Relaxed surfaces of Hf3Pb7O20 (P2/c)

Miller indices refer to the conventional cell with roughly a = 24.9 Å, b = 5.9 Å, c = 5.4 Å, beta = 90.0°. A slab's termination, or an adsorbate's site, needn't be the most stable one. Unless it was free, the lattice is the bulk crystal's, which may come from another functional.

A (110) slab (12 Hf, 80 O and 28 Pb atoms), relaxed in r2SCAN:
120
Lattice="5.3985 0 0 -0.0246 25.6295 0 0 0 29.4709" pbc="T T F"
O 2.582 19.132 7.453
O 4.872 16.871 8.165
Pb 1.021 18.172 8.358
Pb 3.549 20.718 8.632
O 2.07 22.109 8.657
O 2.754 14.512 8.822
O 0.025 19.957 8.992
O 5.132 12.062 9.163
Pb 1.179 13.455 9.634
O 2.857 9.645 9.744
Hf 3.815 16.006 9.688
O 2.132 17.189 9.874
O 4.673 22.435 9.891
O 0.129 15.102 10.433
O 2.673 19.985 10.432
O 5.226 7.294 10.536
Pb 1.091 21.507 10.51
Pb 1.395 8.607 10.763
Pb 4.002 11.169 10.782
O 4.825 17.516 10.989
O 3.055 4.907 11.072
O 2.327 12.482 11.104
Hf 4.084 23.94 11.127
O 0.234 25.109 11.137
O 5.335 2.532 11.436
O 2.207 23.074 11.516
O 2.912 15.42 11.558
O 0.304 10.175 11.65
Hf 1.163 16.561 11.676
Pb 1.491 3.811 11.826
Hf 4.153 6.352 11.999
Pb 3.831 19.117 12.012
O 5.007 12.755 12.077
O 0.158 20.421 12.112
O 3.067 25.509 12.146
O 2.473 7.542 12.234
O 0.454 5.425 12.718
O 3.037 10.392 12.665
O 2.014 18.111 12.664
Hf 1.317 24.538 12.732
O 4.924 23.261 12.773
Pb 1.318 11.708 12.95
Pb 4.296 1.491 13.054
Pb 3.986 14.358 13.082
O 0.381 15.557 13.249
O 2.589 2.751 13.285
O 2.87 20.679 13.289
O 5.11 7.777 13.366
O 0.604 0.477 13.811
O 3.209 5.683 13.859
O 2.302 13.316 13.919
O 4.745 18.429 13.9
Hf 1.465 6.821 13.992
Pb 1.141 19.65 14.04
Pb 4.073 9.401 14.271
Pb 3.797 22.293 14.344
O 5.271 3.072 14.382
O 2.029 23.488 14.416
O 3.11 15.849 14.519
O 0.357 10.72 14.551
O 5.017 13.548 14.92
O 2.264 8.419 14.952
O 3.345 0.781 15.055
Pb 1.577 1.976 15.126
O 0.103 21.197 15.089
Pb 1.301 14.868 15.2
Pb 4.233 4.618 15.431
Hf 3.909 17.448 15.479
O 0.629 5.839 15.571
O 3.072 10.953 15.552
O 2.165 18.585 15.612
O 4.77 23.791 15.66
O 0.264 16.492 16.105
O 2.504 3.589 16.182
O 4.993 8.712 16.222
O 2.785 21.517 16.186
Pb 1.387 9.91 16.389
Pb 1.078 22.777 16.417
Pb 4.056 12.561 16.521
O 0.45 1.008 16.698
Hf 4.032 25.36 16.739
O 3.36 6.157 16.807
O 2.337 13.876 16.806
O 4.919 18.844 16.753
O 2.901 16.726 17.237
O 2.283 24.389 17.325
O 5.216 3.847 17.359
O 0.367 11.513 17.394
Pb 1.543 5.151 17.459
Hf 1.221 17.916 17.472
Pb 3.883 20.457 17.645
Hf 4.211 7.707 17.795
O 5.07 14.093 17.821
O 2.462 8.849 17.913
O 3.167 1.195 17.955
O 0.039 21.736 18.035
Hf 1.29 0.329 18.344
O 5.115 24.789 18.334
O 3.047 11.786 18.367
O 2.319 19.362 18.399
O 0.548 6.752 18.482
Pb 1.372 13.1 18.689
Pb 3.979 15.662 18.708
O 0.148 16.974 18.935
Pb 4.283 2.761 18.961
O 2.701 4.283 19.039
O 5.244 9.167 19.038
O 0.701 1.833 19.58
O 3.242 7.079 19.597
O 2.517 14.623 19.727
Hf 1.559 8.263 19.783
Pb 4.195 10.813 19.837
O 0.242 12.207 20.308
O 5.349 4.312 20.479
O 2.62 9.756 20.649
O 3.303 2.159 20.814
Pb 1.825 3.55 20.839
Pb 4.353 6.096 21.113
O 0.502 7.397 21.305
O 2.792 5.136 22.018

A (010) slab (12 Hf, 80 O and 28 Pb atoms), relaxed in r2SCAN:
120
Lattice="5.3985 0 0 -0.0246 24.9397 0 0 0 25.7529" pbc="T T F"
O 2.846 11.207 7.448
O 5.227 13.733 7.448
O 5.269 3.707 7.462
O 2.804 21.233 7.462
O 2.823 1.174 7.625
O 5.251 23.766 7.625
O 2.943 6.207 7.682
O 5.156 8.73 7.672
O 2.917 16.21 7.672
O 5.13 18.732 7.682
Pb 1.352 4.971 8.175
Pb 1.348 9.962 8.161
Pb 1.326 14.978 8.161
Pb 1.323 19.968 8.175
Hf 1.35 0 8.294
Pb 4.049 2.461 8.794
Pb 4.037 12.47 8.795
Pb 4.025 22.479 8.794
Hf 4.05 7.471 8.856
Hf 4.023 17.469 8.856
O 0.38 1.282 9.394
O 0.33 6.379 9.362
O 2.373 8.567 9.362
O 0.298 11.282 9.417
O 2.376 13.658 9.417
O 0.301 16.373 9.362
O 2.345 18.561 9.362
O 2.295 23.658 9.394
O 2.42 3.694 9.456
O 0.255 21.246 9.456
O 5.091 3.691 10.429
O 3.025 11.257 10.447
O 5.048 13.683 10.447
O 2.982 21.249 10.429
O 3.101 6.414 10.53
O 5.006 8.536 10.524
O 3.068 16.404 10.524
O 4.972 18.526 10.53
O 3.142 1.33 10.588
O 4.931 23.61 10.588
Hf 1.351 7.474 10.927
Hf 1.323 17.466 10.927
Pb 1.374 2.497 11.062
Pb 1.337 12.47 11.054
Pb 1.301 22.443 11.062
Hf 4.049 0 11.843
Pb 4.103 5.024 11.79
Pb 4.003 9.918 11.798
Pb 4.07 15.022 11.798
Pb 3.97 19.915 11.79
O 0.541 6.135 12.215
O 2.176 8.797 12.223
O 0.499 16.143 12.223
O 2.134 18.805 12.215
O 0.378 1.074 12.297
O 2.297 23.865 12.297
O 2.417 3.791 12.391
O 0.314 11.131 12.352
O 2.361 13.809 12.352
O 0.258 21.149 12.391
O 5.116 3.791 13.362
O 3.013 11.131 13.401
O 5.06 13.809 13.401
O 2.957 21.149 13.362
O 3.077 1.074 13.456
O 3.24 6.135 13.538
O 4.875 8.797 13.53
O 3.198 16.143 13.53
O 4.833 18.805 13.538
O 4.996 23.865 13.456
Hf 1.35 0 13.91
Pb 1.404 5.024 13.963
Pb 1.304 9.918 13.955
Pb 1.37 15.022 13.955
Pb 1.27 19.915 13.963
Pb 4.073 2.497 14.69
Pb 4.037 12.47 14.699
Pb 4 22.443 14.69
Hf 4.051 7.474 14.826
Hf 4.022 17.466 14.826
O 0.443 1.33 15.165
O 0.402 6.414 15.223
O 2.306 8.536 15.229
O 0.368 16.404 15.229
O 2.273 18.526 15.223
O 2.232 23.61 15.165
O 2.392 3.691 15.324
O 0.325 11.257 15.306
O 2.349 13.683 15.306
O 0.283 21.249 15.324
O 5.119 3.694 16.296
O 2.998 11.282 16.336
O 5.076 13.658 16.336
O 2.954 21.246 16.296
O 3.079 1.282 16.359
O 3.029 6.379 16.39
O 5.073 8.567 16.391
O 3.001 16.373 16.391
O 5.044 18.561 16.39
O 4.994 23.658 16.359
Hf 1.351 7.471 16.897
Hf 1.324 17.469 16.897
Pb 1.349 2.461 16.959
Pb 1.337 12.47 16.958
Pb 1.325 22.479 16.959
Hf 4.049 0 17.459
Pb 4.051 4.971 17.578
Pb 4.048 9.962 17.592
Pb 4.026 14.978 17.592
Pb 4.022 19.968 17.578
O 0.123 1.174 18.128
O 0.244 6.207 18.071
O 2.457 8.73 18.081
O 0.218 16.21 18.081
O 2.431 18.732 18.071
O 2.551 23.766 18.128
O 2.57 3.707 18.29
O 0.147 11.207 18.304
O 2.528 13.733 18.304
O 0.105 21.233 18.29

A (510) slab (18 Hf, 120 O and 42 Pb atoms), relaxed in r2SCAN:
180
Lattice="5.3985 0 0 -0.0246 38.653 0 0 0 25.2953" pbc="T T F"
O 2.352 5.966 7.534
O 0.286 9.93 7.522
O 0.287 2.079 7.561
O 0.242 17.583 7.598
O 2.336 21.5 7.571
O 2.39 29.15 7.578
O 0.305 33.081 7.554
O 2.37 13.724 7.718
O 0.257 25.283 7.71
O 2.394 36.86 7.692
O 3.025 2.997 8.19
O 5.007 6.902 8.179
O 2.976 18.503 8.225
O 5.055 30.077 8.207
Pb 4.099 1.051 8.324
Pb 3.95 4.933 8.281
Pb 4.116 8.859 8.27
O 3.111 10.888 8.31
O 4.962 14.601 8.336
Pb 3.908 20.438 8.328
O 4.913 22.455 8.329
O 3.063 26.17 8.321
Pb 3.979 28.128 8.34
Pb 4.132 32.016 8.31
O 3.13 34.033 8.313
O 4.987 37.746 8.302
Hf 3.889 12.759 8.435
Pb 4.05 16.557 8.357
Hf 4.133 24.327 8.432
Hf 3.916 35.902 8.415
O 2.27 0.563 9.228
O 2.31 8.427 9.213
O 0.407 27.639 9.245
O 0.334 4.504 9.29
O 0.367 12.338 9.27
Hf 1.316 14.2 9.347
O 2.223 16.064 9.265
O 0.302 20.01 9.303
O 2.262 23.913 9.283
Hf 1.311 25.774 9.335
O 2.336 31.585 9.278
O 0.388 35.492 9.267
Hf 1.342 37.352 9.318
Pb 1.312 2.592 9.424
Pb 1.352 6.503 9.388
Pb 1.304 10.427 9.395
Pb 1.319 22.005 9.434
Pb 1.367 29.667 9.443
Pb 1.325 33.582 9.417
Pb 1.266 18.09 9.463
O 3.085 36.384 10.137
O 4.954 1.588 10.241
O 3.027 5.358 10.189
O 5.039 9.267 10.176
O 3.054 13.222 10.16
O 2.969 20.822 10.233
O 4.966 24.806 10.155
O 5.072 32.399 10.216
O 4.904 17.088 10.277
O 3.128 28.668 10.258
O 0.358 6.686 11.294
O 2.278 10.575 11.326
O 0.482 14.381 11.312
O 0.296 22.19 11.329
O 2.145 25.968 11.294
O 2.349 33.767 11.311
O 0.51 37.545 11.278
O 2.301 2.717 11.366
O 2.252 18.207 11.405
O 0.387 29.784 11.387
Pb 4.03 5.607 12.046
Pb 4.023 9.499 12.027
Pb 3.935 24.999 12.048
Pb 4.116 36.58 12.03
Hf 4.055 1.814 12.05
O 3.048 7.606 12.083
O 4.992 11.503 12.084
Pb 4.082 13.422 12.057
Hf 4.007 17.306 12.088
Pb 3.979 21.096 12.084
O 2.993 23.091 12.106
Hf 4.028 28.887 12.069
Pb 4.064 32.675 12.068
O 5.052 34.669 12.087
O 5.018 3.717 12.174
O 3.184 15.445 12.188
O 4.971 19.208 12.207
O 4.841 27.025 12.173
O 3.066 30.79 12.187
O 3.214 38.606 12.156
O 0.403 1.396 13.088
O 2.19 5.158 13.108
O 0.356 16.887 13.121
O 2.135 20.651 13.139
O 2.284 28.467 13.108
O 0.509 32.232 13.122
Hf 1.367 3.298 13.208
Pb 1.291 7.182 13.238
O 0.382 9.101 13.211
O 2.326 12.998 13.212
Pb 1.343 14.997 13.249
Hf 1.319 18.79 13.245
O 0.297 24.588 13.208
Pb 1.285 26.582 13.228
Hf 1.322 30.37 13.227
Pb 1.414 34.258 13.247
O 2.356 36.166 13.19
Pb 1.37 38.161 13.211
Pb 1.351 11.105 13.268
Pb 1.233 22.677 13.265
O 3.122 2.396 13.891
O 3.073 17.887 13.929
O 4.962 29.473 13.909
O 4.892 6.223 13.984
O 3.096 10.029 13.969
O 5.016 13.918 14.001
O 4.84 21.712 14.018
O 3 25.49 13.984
O 3.204 33.289 14.001
O 5.053 37.067 13.966
O 0.469 3.516 15.019
O 2.221 30.588 15.037
O 2.32 7.382 15.135
O 0.335 11.337 15.119
O 2.347 15.246 15.106
O 0.42 19.016 15.054
O 0.277 26.858 15.08
O 0.384 34.451 15.14
O 2.38 38.434 15.062
O 2.265 22.872 15.158
Pb 4.108 2.514 15.832
Hf 4.058 6.404 15.948
Pb 4.07 10.177 15.9
Pb 4.022 14.101 15.907
Pb 4.062 18.012 15.871
Pb 4.025 25.675 15.879
Pb 3.982 29.59 15.853
Pb 4.03 37.252 15.861
O 5.072 0.594 15.992
O 3.151 4.54 16.03
O 5.007 8.266 16.026
O 5.04 16.1 16.005
Hf 4.008 21.905 15.978
O 4.961 23.765 16.028
O 3.013 27.672 16.017
Hf 4.039 33.483 15.96
O 3.088 35.344 16.012
O 3.064 12.177 16.083
O 3.104 20.041 16.067
O 4.942 31.618 16.05
Pb 1.324 4.046 16.938
Hf 1.485 7.845 16.86
Hf 1.433 23.354 16.881
Hf 1.216 34.93 16.863
Pb 1.466 0.166 16.967
O 0.412 6.003 16.96
O 2.263 9.716 16.985
Pb 1.258 11.745 17.025
Pb 1.424 15.671 17.014
Pb 1.275 19.553 16.972
O 0.362 21.511 16.994
O 2.22 25.224 16.982
Pb 1.217 27.241 16.985
Pb 1.37 31.129 16.955
O 2.286 33.087 16.974
O 0.436 36.802 16.966
O 2.398 2.101 17.07
O 0.367 13.702 17.116
O 2.349 17.607 17.106
O 0.294 29.18 17.088
O 3.004 6.88 17.577
O 2.955 22.397 17.603
O 5.092 33.974 17.585
O 5.132 3.021 17.697
O 5.086 18.524 17.735
O 5.044 26.176 17.741
O 2.96 30.107 17.717
O 3.014 37.757 17.724
O 5.088 10.674 17.773
O 3.022 14.638 17.761

A (310) slab (18 Hf, 120 O and 42 Pb atoms), relaxed in r2SCAN:
180
Lattice="5.3985 0 0 -0.0246 30.593 0 0 0 32.665" pbc="T T F"
O 2.11 12.829 7.509
O 2.69 9.879 7.643
Hf 3.556 11.654 8.027
O 0.067 16.682 8.328
O 4.679 13.546 8.355
O 0.086 11.135 8.639
Pb 1.09 9.276 8.787
Pb 3.873 15.489 8.808
O 5.08 7.795 8.855
Hf 1.06 12.989 9.195
O 2.836 17.424 9.192
O 2.208 20.497 9.268
O 2.019 14.788 9.541
Pb 3.788 19.299 9.741
O 2.788 11.804 9.82
O 2.872 5.897 10.279
Pb 1.111 16.729 10.259
O 4.796 21.288 10.28
O 0.205 24.209 10.395
O 2.303 8.988 10.484
O 0.175 18.654 10.586
Pb 3.997 7.675 10.708
O 4.759 15.537 10.786
Hf 4.078 23.104 10.86
O 5.014 9.669 11.203
O 0.353 12.666 11.167
Pb 1.213 20.587 11.215
O 3.03 24.919 11.254
O 2.394 27.998 11.307
O 2.193 22.472 11.531
Pb 3.995 11.529 11.623
Pb 1.456 5.373 11.659
O 2.848 19.216 11.677
Pb 3.973 26.816 11.794
O 5.224 4.179 11.898
O 0.323 7.142 11.879
Hf 1.267 24.272 12.087
O 2.118 16.36 12.168
O 5.057 28.761 12.197
O 3.085 13.469 12.306
O 0.429 1.253 12.393
Pb 1.317 9.026 12.469
O 0.403 26.117 12.5
Hf 3.883 15.323 12.599
O 4.92 23.118 12.639
O 3.047 7.693 12.74
O 2.289 10.884 12.735
Pb 4.239 0.042 12.835
O 0.238 20.263 13.115
O 4.85 17.133 13.217
Pb 1.382 28.059 13.248
O 3.26 2.01 13.325
Pb 1.27 12.811 13.265
O 2.52 4.871 13.412
O 0.238 14.666 13.521
Pb 3.895 19.035 13.503
Hf 4.278 3.775 13.625
O 5.002 11.494 13.599
O 2.4 29.948 13.611
O 3.119 26.866 13.784
O 2.099 23.96 14.032
Hf 1.203 16.5 14.13
O 2.925 20.955 14.08
Pb 1.465 1.272 14.291
O 0.367 8.742 14.331
O 5.178 5.598 14.379
O 2.936 15.408 14.492
O 2.061 18.315 14.453
Pb 3.88 22.818 14.511
Pb 4.094 7.424 14.614
O 0.529 3.155 14.69
O 5.155 30.511 14.767
O 3.085 9.362 15.177
O 2.283 12.515 15.158
Pb 1.186 20.257 15.157
O 4.789 24.768 15.163
O 0.388 27.647 15.153
Hf 1.515 4.91 15.333
Pb 4.029 11.243 15.491
O 4.751 19.121 15.518
O 0.241 22.134 15.508
O 3.275 3.861 15.619
O 2.287 6.78 15.601
Hf 4.021 26.605 15.589
O 0.382 16.187 15.973
O 4.981 13.165 16.059
Pb 1.231 24.073 16.058
O 2.456 0.967 16.17
O 3.081 28.424 16.207
Pb 1.392 8.711 16.327
Pb 3.982 15.041 16.338
O 2.917 22.784 16.495
O 2.268 25.92 16.458
O 0.393 10.587 16.606
Pb 4.119 30.271 16.607
O 4.992 7.565 16.692
O 2.099 19.891 17.046
O 0.623 4.63 17.148
O 3.087 16.972 17.064
Hf 1.328 27.74 17.076
O 5.133 1.618 17.157
Pb 1.345 12.508 17.174
Hf 3.859 18.842 17.332
Pb 4.187 3.494 17.508
O 3.091 11.237 17.507
O 2.288 14.39 17.488
O 4.962 26.698 17.512
O 0.56 29.577 17.502
O 0.194 23.834 17.898
O 4.845 20.597 17.975
Pb 1.28 16.328 18.051
Pb 1.494 0.933 18.154
O 3.312 5.437 18.212
O 2.438 8.344 18.173
O 5.007 15.009 18.334
O 0.195 18.154 18.286
Pb 3.909 22.479 18.374
Hf 4.171 7.252 18.535
O 2.449 2.797 18.585
O 3.251 30.385 18.633
O 2.23 27.479 18.882
Hf 1.096 19.976 19.04
O 5.136 9.086 19.144
O 0.372 12.258 19.067
O 2.95 24.397 19.054
Pb 1.479 4.716 19.162
O 2.854 18.881 19.253
O 2.114 21.742 19.34
O 0.524 6.618 19.449
Pb 4.104 10.941 19.4
Pb 3.967 26.286 19.417
O 5.135 3.488 19.55
Pb 1.135 23.71 19.83
O 3.085 12.868 19.93
O 2.327 16.058 19.925
O 0.454 0.634 20.026
Hf 1.491 8.428 20.066
Pb 4.057 14.726 20.196
O 4.946 28.228 20.165
O 4.945 22.499 20.272
O 2.289 10.283 20.359
O 3.256 7.391 20.497
O 0.292 25.584 20.468
Hf 4.082 30.072 20.578
O 5.051 16.61 20.786
O 0.15 19.573 20.767
Pb 1.376 27.528 20.871
O 2.526 4.535 20.988
Pb 1.379 12.223 21.042
Pb 3.918 18.378 21.006
O 3.181 1.28 21.134
Pb 4.16 3.165 21.45
O 2.955 26.347 21.358
O 2.319 29.425 21.411
O 5.021 11.085 21.498
O 0.36 14.083 21.462
Hf 1.296 0.647 21.806
O 0.615 8.214 21.879
Pb 1.377 16.076 21.957
O 5.199 5.098 22.079
O 3.071 14.764 22.181
O 5.144 30.136 22.27
O 0.578 2.464 22.385
Pb 4.263 7.022 22.406
O 2.502 17.855 22.386
O 2.586 11.947 22.845
Pb 1.586 4.453 22.924
O 3.355 8.963 23.124
O 3.166 3.254 23.397
O 2.538 6.328 23.473
Hf 4.314 10.763 23.47
O 0.294 15.956 23.81
Pb 1.501 8.263 23.857
Pb 4.284 14.475 23.879
O 5.288 12.617 24.026
O 5.306 7.069 24.337
O 0.695 10.205 24.31
Hf 1.818 12.098 24.638
O 2.684 13.872 25.022
O 3.264 10.922 25.156

A (210) slab (12 Hf, 80 O and 28 Pb atoms), relaxed in r2SCAN:
120
Lattice="5.3985 0 0 -0.0246 27.5956 0 0 0 25.8841" pbc="T T F"
O 1.971 3.545 7.529
O 3.174 0.149 7.623
O 5.246 13.923 7.565
O 0.675 23.149 8.003
Pb 1.925 1.657 8.128
O 5.258 19.943 8.142
O 2.795 6.098 8.225
Pb 4.308 15.606 8.417
O 2.76 11.775 8.548
O 0.237 17.219 8.462
O 5.113 25.617 8.669
Pb 1.239 21.371 8.757
Pb 1.253 13.122 8.908
O 2.375 14.932 8.93
Pb 1.279 4.976 9.049
O 5.029 3.701 9.124
O 2.321 8.899 9.084
Hf 3.719 7.525 9.188
O 3.21 17.429 9.192
O 0.376 0.81 9.291
Hf 4.12 27.12 9.297
Pb 1.361 24.598 9.446
O 0.242 6.834 9.61
O 2.87 23.059 9.631
Hf 4.392 19.026 9.655
O 2.628 20.201 9.765
O 4.851 9.291 9.852
Pb 1.481 16.622 10.122
O 2.322 26.398 10.13
O 2.961 1.397 10.17
Pb 3.651 10.983 10.303
O 5.233 15.082 10.297
O 0.028 12.271 10.386
Hf 1.148 8.464 10.641
O 0.009 20.959 10.668
O 2.309 4.294 10.827
O 0.567 18.411 10.841
Pb 4.121 3.124 10.913
O 2.914 7.197 10.957
Hf 1.322 0.409 11.21
O 2.71 12.908 11.23
O 0.359 23.955 11.229
Pb 4.083 22.631 11.34
O 4.931 26.99 11.29
O 1.966 10.2 11.434
O 3.407 18.906 11.715
O 0.487 2.172 11.803
Hf 1.655 19.942 11.753
O 5.034 4.852 11.948
O 2.409 15.934 11.907
Pb 4 14.485 11.983
O 2.343 21.774 12.264
O 3.077 24.451 12.277
O 4.554 10.808 12.425
Pb 1.045 11.902 12.373
O 0.375 7.802 12.5
Pb 4.019 6.578 12.714
Pb 1.387 3.934 12.814
O 5.089 16.371 12.852
O 2.168 27.397 12.927
O 3.205 2.727 12.957
O 0.285 13.753 13.032
Pb 3.987 26.19 13.07
Pb 1.355 23.546 13.17
O 4.999 22.322 13.384
Pb 4.329 18.221 13.511
O 0.82 19.316 13.459
O 2.297 5.672 13.608
O 3.031 8.35 13.62
Pb 1.374 15.639 13.901
O 0.34 25.271 13.936
O 2.965 14.19 13.977
O 4.912 0.356 14.081
Hf 3.719 10.182 14.131
O 1.967 11.218 14.17
Pb 1.291 7.493 14.544
O 3.408 19.923 14.45
O 0.443 3.134 14.594
Hf 4.076 2.119 14.674
O 5.015 6.169 14.656
O 2.663 17.216 14.654
O 2.46 22.927 14.927
O 4.807 11.713 15.043
Pb 1.253 27 14.971
O 3.065 25.829 15.058
O 5.365 9.165 15.216
Hf 4.226 21.66 15.243
O 5.346 17.852 15.498
O 0.141 15.042 15.587
Pb 1.723 19.14 15.581
O 2.437 1.131 15.714
O 3.052 3.725 15.754
Pb 3.893 13.502 15.762
O 0.522 20.833 16.032
O 2.745 9.923 16.12
Hf 0.982 11.097 16.229
O 2.504 7.065 16.253
O 5.132 23.29 16.274
Pb 4.013 5.526 16.438
O 5.022 1.718 16.593
Hf 1.254 3.004 16.587
O 2.164 12.695 16.692
Hf 1.655 22.599 16.696
O 3.052 21.225 16.8
Pb 4.095 25.148 16.835
O 0.344 26.422 16.761
O 2.999 15.192 16.954
Pb 4.12 17.002 16.976
Pb 4.135 8.752 17.127
O 0.261 4.507 17.216
O 2.614 18.349 17.336
O 5.137 12.904 17.423
Pb 1.066 14.517 17.467
O 0.116 10.181 17.742
O 2.579 24.026 17.659
Pb 3.473 0.871 17.756
O 4.699 6.975 17.881
O 2.224 2.379 18.261
O 0.128 16.201 18.319
O 3.403 26.579 18.355
